Relaxed structures: Nb3MoS7Se

One point defect at a time was put into Nb3MoS7Se: S vacancy (site 1 of 7); S vacancy (site 4 of 7); Se interstitial. The perfect cell has 36 atoms. Its lattice was held, and the atoms relaxed.

Nb3MoS7Se (R3m), relaxed in r2SCAN+rVV10:
{"group": "R3m", "cell": {"a": 3.317, "c": 73.353}, "sites": [["Mo", "3a", 0, 0, 0.7504], ["Nb", "3a", 0, 0, 0.002], ["Nb", "3a", 0, 0, 0.2523], ["Nb", "3a", 0, 0, 0.5024], ["S", "3a", 0, 0, 0.0635], ["S", "3a", 0, 0, 0.3142], ["S", "3a", 0, 0, 0.3567], ["S", "3a", 0, 0, 0.5644], ["S", "3a", 0, 0, 0.6069], ["S", "3a", 0, 0, 0.8144], ["S", "3a", 0, 0, 0.857], ["Se", "3a", 0, 0, 0.1065]]}

Nb3MoS7Se (R3m), relaxed in rVV10:
{"group": "R3m", "cell": {"a": 3.355, "c": 73.317}, "sites": [["Mo", "3a", 0, 0, 0.7503], ["Nb", "3a", 0, 0, 0.002], ["Nb", "3a", 0, 0, 0.2523], ["Nb", "3a", 0, 0, 0.5025], ["S", "3a", 0, 0, 0.0631], ["S", "3a", 0, 0, 0.3139], ["S", "3a", 0, 0, 0.3569], ["S", "3a", 0, 0, 0.5641], ["S", "3a", 0, 0, 0.6072], ["S", "3a", 0, 0, 0.8142], ["S", "3a", 0, 0, 0.8573], ["Se", "3a", 0, 0, 0.1069]]}

A neutral S vacancy (site 1 of 7) in Nb3MoS7Se (R3m), 36-atom cell, relaxed in r2SCAN+rVV10:
35
Lattice="0 -5.7451 0 -4.9754 -2.8725 0 1.6585 -0.9575 -24.4511" pbc="T T T"
S -3.317 -5.745 -23.071
S 0 -5.745 -23.071
S -1.658 -2.873 -23.071
S -3.317 -7.66 -20.073
S -1.659 -4.787 -20.073
S 0 -1.915 -20.073
Nb -3.317 -5.745 -18.509
Nb 0 -5.745 -18.509
Nb -1.659 -2.872 -18.509
S -3.317 -7.66 -16.951
S -1.659 -4.787 -16.951
S 0 -1.915 -16.951
S -1.66 -6.702 -13.953
S -3.317 -3.832 -13.953
S 0.001 -3.829 -13.953
Nb -3.317 -7.663 -12.394
Nb -1.656 -4.786 -12.394
Nb -0.002 -1.914 -12.394
S -1.662 -6.701 -10.832
S -3.317 -3.834 -10.832
S 0.003 -3.828 -10.832
Se 0 -5.745 -7.852
Se -1.658 -2.873 -7.852
Se -3.317 -5.745 -7.614
Mo -1.561 -6.759 -6.132
Mo -0.097 -3.886 -6.132
Mo -3.317 -3.718 -6.132
S 0 -5.745 -4.634
S -1.658 -2.873 -4.634
S -3.317 -7.659 -1.742
S -1.66 -4.788 -1.742
S 0.001 -1.916 -1.742
Nb -3.317 -5.745 -0.175
Nb 0 -5.745 -0.176
Nb -1.658 -2.873 -0.176

A neutral S vacancy (site 1 of 7) in Nb3MoS7Se (R3m), 36-atom cell, relaxed in rVV10:
35
Lattice="0 -5.8118 0 -5.0332 -2.9059 0 1.6777 -0.9686 -24.4389" pbc="T T T"
S -3.355 -5.812 -23.036
S 0 -5.812 -23.036
S -1.678 -2.906 -23.036
S -3.356 -7.749 -20.082
S -1.678 -4.843 -20.082
S 0 -1.937 -20.082
Nb -3.356 -5.812 -18.498
Nb 0 -5.812 -18.498
Nb -1.678 -2.906 -18.498
S -3.356 -7.749 -16.921
S -1.678 -4.843 -16.921
S 0 -1.937 -16.921
S -1.679 -6.78 -13.971
S -3.356 -3.876 -13.971
S 0.001 -3.874 -13.971
Nb -3.356 -7.751 -12.393
Nb -1.676 -4.842 -12.393
Nb -0.002 -1.936 -12.393
S -1.682 -6.778 -10.81
S -3.356 -3.879 -10.81
S 0.004 -3.872 -10.81
Se 0.001 -5.812 -7.885
Se -1.677 -2.906 -7.885
Se -3.355 -5.812 -7.619
Mo -1.567 -6.845 -6.124
Mo -0.11 -3.939 -6.124
Mo -3.355 -3.748 -6.124
S 0.001 -5.812 -4.599
S -1.677 -2.906 -4.599
S -3.355 -7.748 -1.758
S -1.679 -4.844 -1.758
S 0.002 -1.938 -1.758
Nb -3.355 -5.812 -0.172
Nb 0 -5.812 -0.171
Nb -1.678 -2.906 -0.171

A neutral S vacancy (site 4 of 7) in Nb3MoS7Se (R3m), 36-atom cell, relaxed in r2SCAN+rVV10:
35
Lattice="0 -5.7451 0 -4.9754 -2.8725 0 1.6585 -0.9575 -24.4511" pbc="T T T"
S 0 -5.751 -23.059
S -3.321 -5.743 -23.059
S -1.653 -2.87 -23.059
S -3.318 -7.661 -20.157
S -1.658 -4.786 -20.157
S 0.001 -1.915 -19.485
Nb -3.114 -5.862 -18.529
Nb -0.002 -5.512 -18.53
Nb -1.861 -2.987 -18.53
S -3.319 -7.66 -16.906
S -1.66 -4.786 -16.906
S -1.657 -6.703 -13.971
S -3.319 -3.831 -13.971
S -0.001 -3.828 -13.971
Nb -3.317 -7.66 -12.411
Nb -1.659 -4.787 -12.411
Nb 0 -1.915 -12.408
S -1.66 -6.702 -10.853
S -3.317 -3.829 -10.853
S 0 -3.831 -10.853
Se -3.316 -5.745 -7.831
Se 0.001 -5.745 -7.831
Se -1.658 -2.873 -7.831
Mo -1.658 -6.703 -6.163
Mo -3.316 -3.83 -6.163
Mo 0.001 -3.83 -6.163
S -3.316 -5.745 -4.677
S 0 -5.746 -4.677
S -1.658 -2.873 -4.677
S -3.315 -7.66 -1.728
S -1.658 -4.789 -1.728
S -0.001 -1.914 -1.728
Nb -3.32 -5.743 -0.168
Nb 0.004 -5.743 -0.168
Nb -1.658 -2.877 -0.168

A neutral S vacancy (site 4 of 7) in Nb3MoS7Se (R3m), 36-atom cell, relaxed in rVV10:
35
Lattice="0 -5.8118 0 -5.0332 -2.9059 0 1.6777 -0.9686 -24.4389" pbc="T T T"
S -3.36 -5.809 -23.025
S 0 -5.818 -23.025
S -1.672 -2.903 -23.025
S -3.356 -7.748 -20.171
S -1.679 -4.843 -20.171
S -0.001 -1.937 -19.442
Nb -3.141 -5.936 -18.517
Nb 0 -5.562 -18.517
Nb -1.894 -3.031 -18.517
S -3.356 -7.749 -16.87
S -1.678 -4.843 -16.87
S -1.676 -6.781 -13.997
S -3.358 -3.875 -13.997
S 0 -3.872 -13.997
Nb -3.356 -7.749 -12.416
Nb -1.678 -4.843 -12.416
Nb 0 -1.937 -12.415
S -1.679 -6.78 -10.839
S -3.355 -3.874 -10.839
S 0 -3.875 -10.839
Se -3.355 -5.812 -7.854
Se 0.001 -5.812 -7.854
Se -1.677 -2.906 -7.854
Mo -1.677 -6.781 -6.15
Mo -3.355 -3.875 -6.15
Mo 0.001 -3.875 -6.15
S -3.355 -5.812 -4.648
S 0 -5.812 -4.648
S -1.677 -2.906 -4.648
S -3.354 -7.749 -1.744
S -1.677 -4.844 -1.744
S 0 -1.937 -1.744
Nb -3.358 -5.81 -0.164
Nb 0.004 -5.81 -0.164
Nb -1.677 -2.91 -0.164

A neutral Se interstitial in Nb3MoS7Se (R3m), 36-atom cell, relaxed in r2SCAN+rVV10 (doubtful: the cells may differ in a second way, such as a distortion that only some of them made, so their differences needn't come from the stated change):
37
Lattice="0 -5.7451 0 -4.9754 -2.8725 0 1.6585 -0.9575 -24.4511" pbc="T T T"
Nb -1.248 -7.404 -24.385
Nb -2.907 -4.532 -24.385
Nb 0.41 -4.532 -24.386
S -2.907 -6.447 -22.846
S 0.41 -6.447 -22.846
S -1.248 -3.574 -22.846
S -1.246 -7.407 -20.21
S -2.905 -4.533 -20.21
S 0.414 -4.533 -20.21
Nb -2.904 -8.364 -18.673
Nb -1.246 -5.491 -18.674
Nb 0.413 -2.619 -18.673
S -1.246 -7.403 -17.12
S -2.902 -4.535 -17.12
S 0.41 -4.535 -17.12
S -2.894 -8.357 -14.523
S 0.406 -2.611 -14.523
S -1.244 -5.498 -14.44
Nb -2.976 -6.475 -12.972
Nb 0.487 -6.474 -12.972
Nb -1.244 -3.51 -12.973
S -1.245 -5.537 -11.547
S -2.91 -2.606 -11.364
S 0.421 -2.606 -11.364
Se -1.244 -5.067 -9.491
Se -2.929 -6.459 -7.229
Se -1.25 -3.539 -7.171
Se 0.43 -0.714 -7.229
Mo -1.25 -1.63 -5.552
Mo -4.559 -7.415 -5.548
Mo -2.916 -4.543 -5.548
S -2.911 -6.447 -4.079
S -4.564 -3.574 -4.079
S -1.25 -3.566 -4.091
S -4.565 -5.489 -1.482
S -1.248 -5.489 -1.483
S -2.907 -2.617 -1.482

A neutral Se interstitial in Nb3MoS7Se (R3m), 36-atom cell, relaxed in rVV10 (doubtful: the cells may differ in a second way, such as a distortion that only some of them made, so their differences needn't come from the stated change):
37
Lattice="0 -5.8118 0 -5.0332 -2.9059 0 1.6777 -0.9686 -24.4389" pbc="T T T"
Nb -1.262 -7.456 -24.379
Nb -2.94 -4.55 -24.379
Nb 0.415 -4.55 -24.38
S -2.94 -6.491 -22.824
S 0.415 -6.491 -22.824
S -1.262 -3.585 -22.823
S -1.261 -7.535 -20.21
S -2.94 -4.627 -20.21
S 0.418 -4.627 -20.21
Nb -2.938 -8.506 -18.656
Nb -1.261 -5.599 -18.657
Nb 0.417 -2.694 -18.656
S -1.261 -7.536 -17.086
S -2.936 -4.636 -17.086
S 0.415 -4.636 -17.086
S -2.928 -8.569 -14.506
S 0.408 -2.757 -14.506
S -1.26 -5.667 -14.434
Nb -3.008 -6.662 -12.941
Nb -1.26 -3.666 -12.93
Nb 0.488 -0.85 -12.941
S -1.26 -5.726 -11.5
S -2.963 -2.735 -11.312
S 0.443 -2.735 -11.313
Se -1.261 -4.949 -9.476
Se -2.961 -6.431 -7.293
Se 0.435 -0.62 -7.293
Se -1.263 -3.471 -7.202
Mo -4.604 -7.406 -5.568
Mo -2.955 -4.5 -5.568
Mo -1.263 -1.536 -5.573
S -2.944 -6.423 -4.08
S -4.615 -3.517 -4.08
S -1.263 -3.507 -4.098
S -4.618 -5.516 -1.506
S -1.262 -5.515 -1.507
S -2.94 -2.61 -1.506
